Relaxed point defects in HfTiO4 (C2)

Each is one defect in a periodic cell, named by the atoms that it adds and removes. Nearby atoms may have rearranged, and its site needn't be the most stable one. Unless it was free, the lattice is the bulk crystal's, which may come from another functional.

One O vacancy (Hf15O59Ti15, charge +2), loosely relaxed in r2SCAN:
89
Lattice="2.7582 8.2744 0.0033 8.2746 -2.7581 0.0098 2.6176 0 -15.055" pbc="T T T"
O 6.717 -1.346 -14.501
O 3.98 1.39 -14.527
O 9.447 1.439 -14.519
O 6.711 4.181 -14.508
O 12.234 4.167 -14.495
O 2.677 -0.069 -12.926
O 8.22 -0.095 -12.927
O 5.415 2.712 -12.933
O 10.955 2.685 -12.916
O 8.196 5.45 -12.91
Hf 6.812 -1.434 -12.386
Hf 4.055 1.314 -12.421
Hf 9.52 1.358 -12.409
Hf 6.772 4.106 -12.4
Hf 12.308 4.088 -12.386
O 10.932 -0.047 -11.888
O 5.46 -0.038 -11.844
O 8.123 2.707 -11.846
O 10.918 5.427 -11.812
O 5.433 5.503 -11.817
O 4.073 1.346 -10.285
O 9.535 1.339 -10.288
O 6.843 -1.446 -10.218
O 6.748 4.083 -10.222
O 12.328 4.098 -10.197
Ti 10.87 0.039 -10.001
Ti 5.397 0.096 -9.899
Ti 8.034 2.735 -9.895
Ti 10.7 5.359 -9.883
Ti 5.516 5.706 -9.89
O 6.799 1.329 -9.503
O 9.489 4.049 -9.529
O 6.836 6.902 -9.536
O 3.834 3.889 -9.186
O 9.814 -1.194 -9.126
O 5.46 -0.038 -7.898
O 8.193 2.648 -7.894
O 10.907 5.329 -7.916
O 5.523 5.531 -7.911
Ti 6.879 1.238 -7.463
Ti 9.559 3.882 -7.451
Ti 9.402 -1.732 -7.422
Ti 4.341 4.238 -7.446
Ti 6.983 6.855 -7.45
O 8.228 5.461 -7.176
O 8.218 -0.096 -7.141
O 2.696 -0.046 -7.139
O 10.969 2.642 -7.143
O 5.469 2.72 -7.145
O 6.865 1.312 -5.558
O 9.592 4.041 -5.569
O 6.899 6.863 -5.562
O 9.624 -1.433 -5.519
O 4.116 4.094 -5.528
Ti 2.813 0.039 -5.189
Ti 8.337 0.01 -5.166
Ti 5.566 2.759 -5.181
Ti 2.817 5.509 -5.163
Ti 8.328 5.518 -5.188
O 6.875 -1.477 -4.831
O 4.106 1.321 -4.829
O 9.616 1.306 -4.814
O 6.856 4.068 -4.831
O 4.088 6.828 -4.839
O 2.703 -0.036 -3.234
O 8.202 -0.03 -3.22
O 5.466 2.712 -3.222
O 2.697 5.479 -3.224
O 8.211 5.48 -3.237
Hf 6.836 -1.419 -2.681
Hf 4.082 1.347 -2.675
Hf 9.591 1.345 -2.668
Hf 6.835 4.107 -2.681
Hf 4.085 6.866 -2.684
O 5.429 -0.066 -2.142
O 2.681 2.708 -2.147
O 8.202 2.715 -2.137
O 5.436 5.463 -2.142
O 10.949 5.456 -2.137
O 6.905 -1.346 -0.555
O 4.138 1.407 -0.556
O 6.902 4.178 -0.554
O 4.14 6.926 -0.56
O 9.639 1.398 -0.546
Hf 5.5 0.003 -0.012
Hf 2.743 2.771 -0.016
Hf 8.254 2.771 -0.007
Hf 5.5 5.529 -0.007
Hf 11.015 5.522 -0.006

One Hf vacancy (Hf14O60Ti15, charge -4), loosely relaxed in r2SCAN:
89
Lattice="2.7582 8.2744 0.0033 8.2746 -2.7581 0.0098 2.6176 0 -15.055" pbc="T T T"
O 4.132 4.262 -14.999
O 6.744 -1.342 -14.483
O 4.032 1.35 -14.499
O 9.518 1.4 -14.473
O 6.855 4.07 -14.484
O 12.21 4.243 -14.482
O 2.682 -0.047 -12.912
O 8.197 -0.042 -12.892
O 5.49 2.647 -12.858
O 8.181 5.49 -12.885
O 10.858 2.813 -12.835
Hf 6.8 -1.404 -12.358
Hf 4.054 1.354 -12.379
Hf 9.571 1.37 -12.361
Hf 6.79 4.081 -12.383
Hf 12.298 4.104 -12.375
O 5.411 -0.049 -11.818
O 10.958 -0.016 -11.828
O 8.172 2.717 -11.802
O 5.406 5.466 -11.844
O 10.965 5.521 -11.81
O 6.805 -1.418 -10.217
O 4.037 1.332 -10.23
O 9.565 1.327 -10.213
O 6.804 4.106 -10.224
O 12.319 4.089 -10.224
Ti 5.341 0.033 -9.821
Ti 10.863 0.023 -9.814
Ti 8.096 2.791 -9.815
Ti 5.346 5.538 -9.835
Ti 10.862 5.539 -9.815
O 9.575 -1.424 -9.499
O 6.791 1.345 -9.505
O 4.061 4.085 -9.511
O 9.563 4.102 -9.511
O 6.8 6.855 -9.509
O 5.422 -0.049 -7.895
O 2.678 2.714 -7.895
O 8.21 2.691 -7.893
O 5.444 5.463 -7.903
O 10.962 5.466 -7.89
Ti 9.621 -1.499 -7.496
Ti 6.913 1.203 -7.499
Ti 4.122 4.015 -7.506
Ti 9.702 3.95 -7.504
Ti 6.88 6.754 -7.511
O 11.013 2.73 -7.269
O 8.176 -0.091 -7.248
O 2.683 -0.045 -7.184
O 5.441 2.714 -7.18
O 8.189 5.469 -7.194
O 9.59 -1.432 -5.576
O 6.822 1.312 -5.586
O 4.097 4.1 -5.581
O 9.606 4.08 -5.594
O 6.824 6.828 -5.582
Ti 2.707 -0.045 -5.187
O 9.616 1.342 -5.228
Ti 5.5 2.739 -5.189
Ti 8.282 5.5 -5.206
Ti 8.356 0.079 -5.09
Ti 10.924 2.631 -5.054
O 6.78 -1.49 -4.87
O 4.059 1.326 -4.81
O 6.833 4.03 -4.821
O 4.117 6.884 -4.836
O 8.199 -0.068 -3.319
O 2.695 5.454 -3.292
O 2.709 -0.087 -3.207
O 5.445 2.704 -3.22
O 8.224 5.445 -3.232
Hf 6.866 -1.395 -2.73
Hf 4.019 1.372 -2.655
Hf 4.055 6.787 -2.723
Hf 6.902 4.018 -2.647
O 5.427 -0.103 -2.135
O 5.427 5.42 -2.129
O 10.954 5.434 -2.144
O 2.675 2.624 -2.045
O 8.138 2.659 -2.032
O 6.973 -1.32 -0.565
O 4.246 1.392 -0.51
O 6.956 4.265 -0.513
O 4.125 6.891 -0.543
Hf 8.319 2.724 -0.081
Hf 2.732 2.788 -0.095
Hf 0.005 0.004 -0.023
Hf 5.544 0.007 -0.006
Hf 5.52 5.511 -0.004

One Hf vacancy (Hf14O60Ti15, charge -3, atomic moments summing to 0.9 μB), loosely relaxed in r2SCAN:
89
Lattice="2.7582 8.2744 0.0033 8.2746 -2.7581 0.0098 2.6176 0 -15.055" pbc="T T T"
O 6.742 -1.33 -14.492
O 4.019 1.366 -14.488
O 9.519 1.405 -14.476
O 6.856 4.079 -14.476
O 12.215 4.238 -14.475
O 2.687 -0.047 -12.91
O 8.2 -0.041 -12.904
O 5.461 2.688 -12.863
O 10.905 2.769 -12.855
O 8.183 5.501 -12.891
Hf 6.804 -1.399 -12.353
Hf 4.05 1.352 -12.36
Hf 9.569 1.364 -12.352
Hf 6.804 4.095 -12.363
Hf 12.307 4.11 -12.357
O 5.427 -0.032 -11.817
O 10.949 -0.024 -11.822
O 8.181 2.722 -11.805
O 5.419 5.477 -11.835
O 10.955 5.509 -11.812
O 6.806 -1.417 -10.217
O 4.039 1.332 -10.222
O 9.564 1.329 -10.212
O 6.807 4.102 -10.217
O 12.32 4.092 -10.217
Ti 5.348 0.035 -9.816
Ti 10.864 0.024 -9.81
Ti 8.102 2.79 -9.808
Ti 5.349 5.542 -9.828
Ti 10.859 5.54 -9.812
O 9.573 -1.424 -9.495
O 6.796 1.344 -9.497
O 4.059 4.087 -9.506
O 9.565 4.1 -9.502
O 6.805 6.854 -9.504
O 5.421 -0.046 -7.891
O 2.675 2.716 -7.892
O 8.21 2.691 -7.887
O 5.447 5.463 -7.897
O 10.958 5.467 -7.887
Ti 9.617 -1.493 -7.502
Ti 6.912 1.207 -7.497
Ti 4.118 4.023 -7.511
Ti 9.697 3.959 -7.499
Ti 6.881 6.761 -7.514
O 2.68 -0.053 -7.185
O 8.173 -0.095 -7.238
O 5.441 2.714 -7.178
O 11.014 2.732 -7.25
O 8.196 5.471 -7.185
O 9.594 -1.438 -5.573
O 6.821 1.314 -5.578
O 4.095 4.09 -5.577
O 9.599 4.076 -5.583
O 6.827 6.827 -5.577
Ti 2.682 -0.075 -5.205
O 9.611 1.33 -5.229
Ti 5.492 2.73 -5.203
Ti 8.286 5.5 -5.209
Ti 8.35 0.064 -5.099
Ti 10.917 2.617 -5.069
O 6.796 -1.486 -4.86
O 4.065 1.318 -4.812
O 6.831 4.041 -4.812
O 4.106 6.874 -4.84
O 8.219 -0.064 -3.312
O 2.691 5.436 -3.295
O 2.705 -0.103 -3.215
O 5.43 2.714 -3.223
O 8.226 5.451 -3.225
Hf 6.876 -1.4 -2.732
Hf 4.052 1.324 -2.706
Hf 6.876 4.044 -2.678
Hf 4.04 6.781 -2.725
O 5.43 -0.096 -2.148
O 5.424 5.414 -2.134
O 10.953 5.432 -2.139
O 2.662 2.574 -2.011
O 8.101 2.645 -2.021
O 6.964 -1.317 -0.565
O 4.233 1.415 -0.538
O 6.964 4.264 -0.526
O 4.127 6.892 -0.544
Hf 8.303 2.747 -0.053
O 1.549 4.299 -0.118
Hf 8.278 -2.752 -0.01
Hf 5.543 0.014 -0.011
Hf 2.746 2.783 -0.029
Hf 5.524 5.521 -0.001

One Ti vacancy (Hf15O60Ti14, charge -4), loosely relaxed in r2SCAN:
89
Lattice="2.7582 8.2744 0.0033 8.2746 -2.7581 0.0098 2.6176 0 -15.055" pbc="T T T"
Hf 10.891 2.748 -15.042
O 6.732 -1.369 -14.511
O 3.991 1.371 -14.515
O 9.501 1.376 -14.513
O 6.741 4.134 -14.523
O 12.271 4.13 -14.507
O 8.208 -0.091 -12.912
O 2.645 -0.035 -12.917
O 5.44 2.684 -12.929
O 10.941 2.698 -12.918
O 8.172 5.461 -12.922
Hf 6.802 -1.446 -12.319
Hf 4.036 1.336 -12.322
Hf 9.571 1.311 -12.322
Hf 6.799 4.079 -12.337
Hf 12.302 4.093 -12.316
O 11.004 0.007 -11.865
O 8.172 2.688 -11.865
O 10.879 5.408 -11.86
O 5.432 5.476 -11.869
O 5.422 -0.053 -11.849
O 6.821 4.104 -10.264
O 6.814 -1.404 -10.24
O 4.062 1.337 -10.24
O 9.552 1.334 -10.243
O 4.083 6.874 -10.247
O 9.578 -1.414 -9.818
Ti 5.446 -0.026 -9.798
Ti 2.591 2.634 -9.756
Ti 8.224 2.746 -9.81
Ti 5.42 5.473 -9.812
Ti 11.045 5.579 -9.748
O 6.789 1.329 -9.485
O 9.536 4.04 -9.544
O 4.115 4.159 -9.547
O 6.85 6.868 -9.482
O 2.776 2.805 -7.957
O 5.448 -0.04 -7.872
O 8.172 2.716 -7.898
O 10.869 5.4 -7.945
O 5.478 5.482 -7.899
Ti 4.049 4.068 -7.558
Ti 6.863 1.319 -7.492
Ti 9.613 4.13 -7.543
Ti 6.801 6.878 -7.497
O 10.972 2.717 -7.167
O 2.777 -0.134 -7.097
O 8.131 0.053 -7.092
O 5.444 2.744 -7.147
O 8.217 5.443 -7.144
O 4.071 4.132 -5.563
O 9.607 4.07 -5.557
O 6.781 1.393 -5.499
O 6.897 6.814 -5.495
Ti 8.31 -0.129 -5.293
Ti 2.606 0.048 -5.294
O 9.6 -1.414 -5.223
Ti 5.469 2.694 -5.234
Ti 10.974 2.717 -5.242
Ti 8.197 5.504 -5.232
O 6.855 -1.434 -4.802
O 4.072 1.369 -4.801
O 9.61 1.35 -4.8
O 6.841 4.106 -4.782
O 4.074 6.86 -4.807
O 2.772 -0.111 -3.183
O 8.167 0.021 -3.174
O 5.459 2.717 -3.178
O 2.71 5.471 -3.198
O 8.243 5.462 -3.178
Hf 6.862 -1.41 -2.723
Hf 4.083 1.317 -2.723
Hf 9.595 1.328 -2.719
Hf 6.851 4.09 -2.71
Hf 4.102 6.852 -2.727
O 5.464 -0.057 -2.119
O 2.68 2.679 -2.137
O 8.233 2.72 -2.117
O 5.456 5.45 -2.122
O 11.012 5.492 -2.126
O 6.892 -1.391 -0.529
O 4.143 1.379 -0.534
O 9.656 1.375 -0.527
O 6.903 4.142 -0.52
O 4.133 6.89 -0.534
Hf 5.514 -0.013 0.006
Hf 2.753 2.744 -0.002
Hf 5.508 5.508 0.005
Hf 2.755 8.266 0.003

One Ti vacancy (Hf15O60Ti14, charge -3, atomic moments summing to 0.8 μB), loosely relaxed in r2SCAN:
89
Lattice="2.7582 8.2744 0.0033 8.2746 -2.7581 0.0098 2.6176 0 -15.055" pbc="T T T"
Hf 8.129 -0.013 -15.046
Hf 10.89 2.749 -15.039
Hf 8.126 5.508 -15.046
Hf 5.373 8.268 -15.049
O 6.733 -1.371 -14.506
O 3.989 1.373 -14.509
O 9.5 1.376 -14.507
O 6.74 4.136 -14.518
O 12.27 4.132 -14.502
O 8.209 -0.091 -12.908
O 2.644 -0.034 -12.914
O 5.442 2.683 -12.925
O 10.941 2.699 -12.915
O 8.169 5.462 -12.918
Hf 6.802 -1.447 -12.326
Hf 4.035 1.337 -12.327
Hf 9.571 1.31 -12.327
Hf 6.798 4.08 -12.338
Hf 12.3 4.094 -12.322
O 11.009 0.012 -11.855
O 8.176 2.691 -11.853
O 10.876 5.406 -11.851
O 5.429 5.477 -11.858
O 5.423 -0.052 -11.838
O 6.818 4.104 -10.253
O 6.819 -1.403 -10.226
O 4.052 1.334 -10.225
O 9.548 1.327 -10.227
O 4.085 6.88 -10.231
O 9.574 -1.411 -9.824
Ti 5.447 -0.027 -9.805
Ti 2.598 2.643 -9.755
Ti 8.222 2.748 -9.814
Ti 5.426 5.471 -9.818
Ti 11.041 5.571 -9.75
O 6.786 1.333 -9.49
O 9.541 4.039 -9.545
O 4.107 4.161 -9.548
O 6.854 6.864 -9.488
O 5.45 -0.04 -7.872
O 8.17 2.717 -7.895
O 2.778 2.805 -7.95
O 10.868 5.397 -7.941
O 5.483 5.48 -7.897
Ti 4.049 4.069 -7.563
Ti 6.859 1.322 -7.504
Ti 9.614 4.126 -7.548
Ti 6.809 6.871 -7.509
O 10.973 2.718 -7.165
O 2.786 -0.14 -7.099
O 8.128 0.057 -7.096
O 5.444 2.747 -7.145
O 8.219 5.44 -7.141
O 4.073 4.135 -5.55
O 6.775 1.385 -5.491
O 9.605 4.065 -5.543
O 6.904 6.818 -5.487
Ti 8.29 -0.114 -5.297
Ti 2.629 0.031 -5.297
O 9.598 -1.418 -5.209
Ti 5.47 2.701 -5.231
Ti 10.975 2.716 -5.24
Ti 8.195 5.492 -5.229
O 6.871 -1.444 -4.824
O 9.615 1.335 -4.824
O 4.056 1.377 -4.821
O 6.841 4.104 -4.795
O 4.07 6.873 -4.831
O 2.775 -0.116 -3.194
O 8.161 0.027 -3.186
O 5.457 2.715 -3.189
O 2.711 5.471 -3.215
O 8.243 5.466 -3.189
Hf 6.863 -1.409 -2.71
Hf 4.08 1.316 -2.711
Hf 9.594 1.327 -2.709
Hf 6.85 4.091 -2.703
Hf 4.104 6.854 -2.716
O 5.464 -0.056 -2.123
O 2.677 2.679 -2.141
O 8.236 2.723 -2.122
O 5.453 5.447 -2.126
O 11.013 5.492 -2.131
O 6.893 -1.389 -0.536
O 4.142 1.38 -0.54
O 9.655 1.375 -0.535
O 6.901 4.14 -0.527
O 4.133 6.891 -0.542
Hf 2.751 2.744 0.001

One interstitial O atom (Hf15O61Ti15, charge -2), relaxed in r2SCAN:
91
Lattice="2.7582 8.2744 0.0033 8.2746 -2.7581 0.0098 2.6176 0 -15.055" pbc="T T T"
Hf 2.644 0.064 -15.041
Hf 10.819 2.743 -15.037
O 4.064 1.432 -14.471
O 9.425 1.4 -14.462
O 12.196 4.231 -14.493
O 6.757 4.31 -14.522
O 6.284 -0.817 -14.133
O 8.5 5.316 -12.972
O 8.388 -0.293 -12.908
O 2.753 -0.074 -12.905
O 11.024 2.634 -12.902
O 5.557 2.699 -12.911
Hf 6.936 4.124 -12.458
Hf 4.137 1.335 -12.385
Hf 9.595 1.255 -12.406
Hf 12.37 4.067 -12.373
Hf 6.838 -1.41 -12.264
O 5.556 5.493 -11.859
O 11.047 -0.049 -11.81
O 8.203 2.627 -11.84
O 11.011 5.436 -11.772
O 5.471 -0.031 -11.69
O 6.871 4.063 -10.257
O 4.043 1.306 -10.178
O 9.564 1.253 -10.231
O 4.097 6.76 -10.238
O 6.833 -1.49 -10.145
Ti 8.113 2.721 -9.854
Ti 5.323 0.03 -9.757
Ti 10.878 -0.017 -9.821
Ti 5.395 5.482 -9.849
Ti 10.887 5.484 -9.822
O 9.593 -1.481 -9.464
O 6.814 1.303 -9.455
O 4.082 4.044 -9.496
O 9.601 4.018 -9.495
O 6.825 6.82 -9.459
O 2.672 2.689 -7.88
O 8.205 2.666 -7.879
O 5.443 5.436 -7.886
O 10.972 5.417 -7.864
O 5.438 -0.067 -7.819
Ti 9.593 -1.544 -7.5
Ti 6.881 1.204 -7.473
Ti 4.091 3.971 -7.529
Ti 9.611 3.951 -7.535
Ti 6.845 6.72 -7.497
O 2.69 -0.073 -7.156
O 5.452 2.691 -7.175
O 10.96 2.667 -7.173
O 8.211 5.436 -7.186
O 8.198 -0.108 -7.135
O 4.067 4.067 -5.575
O 9.61 4.06 -5.584
O 9.581 -1.478 -5.534
O 6.846 1.308 -5.538
O 6.833 6.806 -5.55
Ti 2.798 -0.01 -5.195
Ti 5.574 2.786 -5.211
Ti 2.775 5.494 -5.195
Ti 8.328 5.501 -5.208
Ti 8.268 -0.079 -5.11
O 6.829 4.066 -4.867
O 6.779 -1.438 -4.77
O 4.066 1.287 -4.837
O 9.555 1.26 -4.79
O 4.061 6.797 -4.823
O 5.402 2.786 -3.276
O 8.244 5.335 -3.301
O 8.222 -0.179 -3.174
O 2.689 -0.057 -3.207
O 2.621 5.469 -3.245
Hf 9.53 1.294 -2.664
Hf 4.087 1.364 -2.693
Hf 4.014 6.853 -2.678
Hf 6.789 4.113 -2.627
Hf 6.643 -1.467 -2.505
O 5.65 0.247 -2.201
O 5.316 5.404 -2.188
O 8.158 2.675 -2.131
O 2.716 2.762 -2.135
O 10.84 5.399 -2.092
O 7.534 6.438 -1.01
O 4.15 1.431 -0.577
O 4.19 6.989 -0.586
O 7.153 -1.141 -0.489
O 9.629 1.395 -0.526
O 6.733 3.99 -0.538
Hf 5.774 5.777 -0.075
Hf 5.371 -0.122 -0.011
Hf 2.832 2.851 0.004

One interstitial O atom (Hf15O61Ti15, charge -1, atomic moments summing to 0.9 μB), relaxed in r2SCAN:
91
Lattice="2.7582 8.2744 0.0033 8.2746 -2.7581 0.0098 2.6176 0 -15.055" pbc="T T T"
Hf 5.371 2.731 -15.045
Hf 13.621 5.491 -15.035
O 3.957 1.377 -14.483
O 12.241 4.106 -14.478
O 6.712 4.158 -14.487
O 6.694 -1.383 -14.423
O 9.474 1.392 -14.43
O 2.679 -0.107 -12.898
O 8.202 -0.112 -12.885
O 5.449 2.646 -12.896
O 10.962 2.652 -12.882
O 8.206 5.393 -12.885
Hf 6.797 -1.465 -12.333
Hf 4.042 1.292 -12.343
Hf 9.555 1.293 -12.334
Hf 12.313 4.047 -12.332
Hf 6.802 4.052 -12.34
O 5.419 -0.092 -11.796
O 10.949 -0.082 -11.796
O 8.18 2.668 -11.792
O 5.43 5.432 -11.804
O 10.943 5.429 -11.792
O 6.806 -1.471 -10.184
O 4.05 1.286 -10.204
O 9.563 1.284 -10.186
O 6.806 4.044 -10.202
O 4.05 6.799 -10.205
Ti 5.339 -0.025 -9.801
Ti 10.859 -0.021 -9.805
Ti 8.093 2.725 -9.804
Ti 5.345 5.495 -9.808
Ti 10.856 5.494 -9.805
O 9.574 -1.467 -9.47
O 6.81 1.294 -9.458
O 4.055 4.053 -9.472
O 9.57 4.051 -9.461
O 6.811 6.81 -9.458
O 5.436 -0.087 -7.854
O 2.678 2.672 -7.872
O 8.195 2.673 -7.856
O 5.437 5.426 -7.862
O 10.963 5.426 -7.86
Ti 9.614 -1.561 -7.503
Ti 6.854 1.2 -7.479
Ti 4.095 3.957 -7.505
Ti 9.602 3.967 -7.499
Ti 6.849 6.719 -7.482
O 2.7 -0.083 -7.155
O 5.441 2.666 -7.154
O 8.217 5.433 -7.151
O 8.202 -0.097 -7.148
O 10.963 2.672 -7.146
O 9.631 -1.444 -5.559
O 4.085 4.051 -5.557
O 6.881 1.323 -5.537
O 9.643 4.09 -5.547
O 6.837 6.797 -5.535
Ti 2.812 0.002 -5.174
Ti 8.331 -0.02 -5.171
Ti 5.558 2.757 -5.177
Ti 2.806 5.508 -5.199
Ti 8.34 5.513 -5.171
O 6.785 -1.383 -4.782
O 4.179 1.211 -4.78
O 9.607 1.313 -4.808
O 6.86 4.048 -4.824
O 4.107 6.798 -4.814
O 8.355 -0.192 -3.234
O 2.587 0.061 -3.241
O 5.363 2.81 -3.248
O 8.313 5.353 -3.24
O 2.704 5.458 -3.215
Hf 9.632 1.279 -2.672
Hf 6.844 4.079 -2.685
Hf 4.059 6.88 -2.681
Hf 6.75 -1.348 -2.612
Hf 4.185 1.233 -2.618
O 2.774 2.683 -2.12
O 8.21 2.661 -2.14
O 5.462 5.483 -2.142
O 10.908 5.464 -2.11
O 4.764 -0.758 -1.983
O 6.181 0.653 -2.015
O 6.881 -1.405 -0.484
O 9.633 1.34 -0.539
O 4.117 1.355 -0.489
O 6.888 4.124 -0.546
O 4.132 6.898 -0.547
Hf 5.497 -0.03 0.006
Hf 8.245 2.713 0.005
Hf 5.511 5.509 0

One interstitial Hf atom (Hf16O60Ti15, charge +4), loosely relaxed in r2SCAN:
91
Lattice="2.7582 8.2744 0.0033 8.2746 -2.7581 0.0098 2.6176 0 -15.055" pbc="T T T"
O 6.708 -1.336 -14.472
O 9.49 1.402 -14.512
O 3.936 1.452 -14.516
O 6.719 4.191 -14.476
O 12.234 4.184 -14.51
O 2.747 -0.125 -12.941
O 8.21 -0.072 -12.916
O 5.484 2.644 -12.922
O 10.944 2.71 -12.923
O 8.228 5.424 -12.86
Hf 6.822 -1.422 -12.396
Hf 4.037 1.333 -12.438
Hf 9.58 1.315 -12.432
Hf 6.808 4.06 -12.404
Hf 12.337 4.078 -12.44
O 10.951 -0.058 -11.816
O 5.455 -0.028 -11.778
O 8.174 2.662 -11.767
O 5.383 5.393 -11.808
O 11.016 5.511 -11.803
O 6.691 -1.586 -10.177
O 9.573 1.246 -10.211
O 4.02 1.362 -10.227
O 12.322 4.067 -10.228
O 6.907 4.214 -10.169
Ti 5.332 0.158 -9.864
Ti 5.207 5.405 -9.858
Ti 11.152 5.457 -9.862
Ti 8.262 2.446 -9.843
Ti 2.659 2.673 -9.834
O 9.568 -1.435 -9.492
O 6.797 1.307 -9.501
O 4.032 4.038 -9.505
O 9.597 4.016 -9.5
O 6.793 6.878 -9.512
Hf 8.196 5.443 -9.267
O 5.38 -0.029 -7.898
O 2.672 2.687 -7.889
O 8.229 2.659 -7.899
O 10.939 5.439 -7.913
O 5.436 5.459 -7.937
Ti 9.436 -1.397 -7.458
Ti 6.765 1.281 -7.455
Ti 4.094 3.95 -7.462
Ti 9.741 3.834 -7.4
Ti 6.58 7.006 -7.401
O 8.199 5.462 -7.297
O 8.163 -0.054 -7.171
O 2.59 -0.001 -7.151
O 5.466 2.699 -7.175
O 11.038 2.635 -7.145
O 6.831 1.342 -5.552
O 9.622 4.089 -5.577
O 6.817 6.882 -5.582
O 9.561 -1.391 -5.539
O 4.107 4.08 -5.546
Ti 8.315 5.578 -5.224
Ti 2.733 0.124 -5.101
Ti 8.293 0.079 -5.138
Ti 5.582 2.815 -5.141
Ti 2.852 5.512 -5.101
O 6.816 -1.423 -4.873
O 6.848 4.096 -4.86
O 4.056 1.345 -4.822
O 9.589 1.343 -4.815
O 4.083 6.839 -4.809
O 8.214 5.486 -3.297
O 2.67 0.005 -3.204
O 8.191 -0.029 -3.227
O 5.473 2.737 -3.227
O 2.727 5.451 -3.203
Hf 6.82 -1.42 -2.681
Hf 4.093 1.367 -2.656
Hf 6.854 4.128 -2.673
Hf 9.587 1.343 -2.647
Hf 4.084 6.868 -2.645
O 5.412 -0.071 -2.147
O 2.673 2.704 -2.137
O 8.201 2.721 -2.145
O 5.457 5.483 -2.128
O 10.933 5.451 -2.143
O 6.884 -1.353 -0.57
O 4.159 1.43 -0.551
O 6.904 4.184 -0.557
O 9.67 1.431 -0.545
O 4.153 6.941 -0.547
Hf 8.259 -2.738 -0.02
Hf 5.5 0.007 -0.01
Hf 2.751 2.78 -0.012
Hf 8.257 2.778 -0.016
Hf 5.508 5.531 0.006

One interstitial Ti atom (Hf15O60Ti16, charge +4), loosely relaxed in r2SCAN:
91
Lattice="2.7582 8.2744 0.0033 8.2746 -2.7581 0.0098 2.6176 0 -15.055" pbc="T T T"
O 6.719 -1.344 -14.471
O 3.95 1.435 -14.506
O 9.492 1.405 -14.503
O 6.727 4.18 -14.473
O 12.236 4.182 -14.494
O 2.741 -0.123 -12.93
O 8.208 -0.069 -12.907
O 5.465 2.665 -12.912
O 10.942 2.716 -12.911
O 8.222 5.433 -12.875
Hf 6.817 -1.426 -12.397
Hf 4.038 1.328 -12.422
Hf 9.573 1.327 -12.416
Hf 6.809 4.075 -12.403
Hf 12.329 4.085 -12.415
O 10.947 -0.055 -11.808
O 5.465 -0.027 -11.769
O 8.152 2.667 -11.768
O 5.388 5.401 -11.785
O 11.005 5.517 -11.782
O 3.991 1.323 -10.213
O 9.591 1.302 -10.204
O 12.32 4.075 -10.204
O 6.64 -1.622 -10.139
O 6.965 4.259 -10.126
Ti 5.332 0.145 -9.846
Ti 8.238 2.483 -9.832
Ti 2.657 2.697 -9.837
Ti 5.23 5.426 -9.835
Ti 11.133 5.47 -9.832
O 9.535 -1.401 -9.499
O 6.792 1.314 -9.517
O 4.068 4.022 -9.512
O 9.536 4.086 -9.493
O 6.835 6.81 -9.504
Ti 8.197 5.454 -9.323
O 5.377 -0.006 -7.897
O 8.233 2.624 -7.894
O 2.672 2.692 -7.895
O 10.987 5.42 -7.895
O 5.381 5.485 -7.908
Ti 9.463 -1.404 -7.459
Ti 6.775 1.276 -7.453
Ti 4.092 3.965 -7.467
O 8.194 5.461 -7.479
Ti 9.705 3.863 -7.439
Ti 6.613 6.967 -7.43
O 8.161 -0.073 -7.164
O 2.633 -0.006 -7.162
O 10.997 2.64 -7.157
O 5.468 2.712 -7.171
O 6.833 1.339 -5.554
O 9.583 4.118 -5.611
O 6.846 6.842 -5.607
O 9.583 -1.394 -5.54
O 4.095 4.084 -5.548
Ti 5.577 2.81 -5.153
Ti 8.317 5.574 -5.183
Ti 2.745 0.114 -5.127
Ti 8.301 0.077 -5.147
Ti 2.845 5.516 -5.134
O 6.82 -1.427 -4.865
O 6.844 4.091 -4.854
O 4.069 1.328 -4.828
O 9.582 1.348 -4.822
O 4.075 6.839 -4.83
O 8.219 5.481 -3.292
O 2.68 -0.016 -3.222
O 8.201 -0.032 -3.229
O 5.467 2.726 -3.23
O 2.717 5.458 -3.226
Hf 6.836 -1.412 -2.673
Hf 4.088 1.354 -2.658
Hf 6.844 4.11 -2.672
Hf 4.081 6.862 -2.659
Hf 9.595 1.344 -2.65
O 5.414 -0.078 -2.142
O 2.673 2.697 -2.138
O 8.203 2.715 -2.141
O 10.935 5.446 -2.141
O 5.454 5.474 -2.135
O 6.9 -1.348 -0.566
O 4.159 1.422 -0.551
O 6.906 4.179 -0.56
O 4.155 6.935 -0.555
O 9.674 1.429 -0.545
Hf 8.265 -2.746 -0.012
Hf 5.506 0.007 -0.003
Hf 2.75 2.774 -0.009
Hf 8.262 2.777 -0.007
Hf 5.511 5.53 0.003
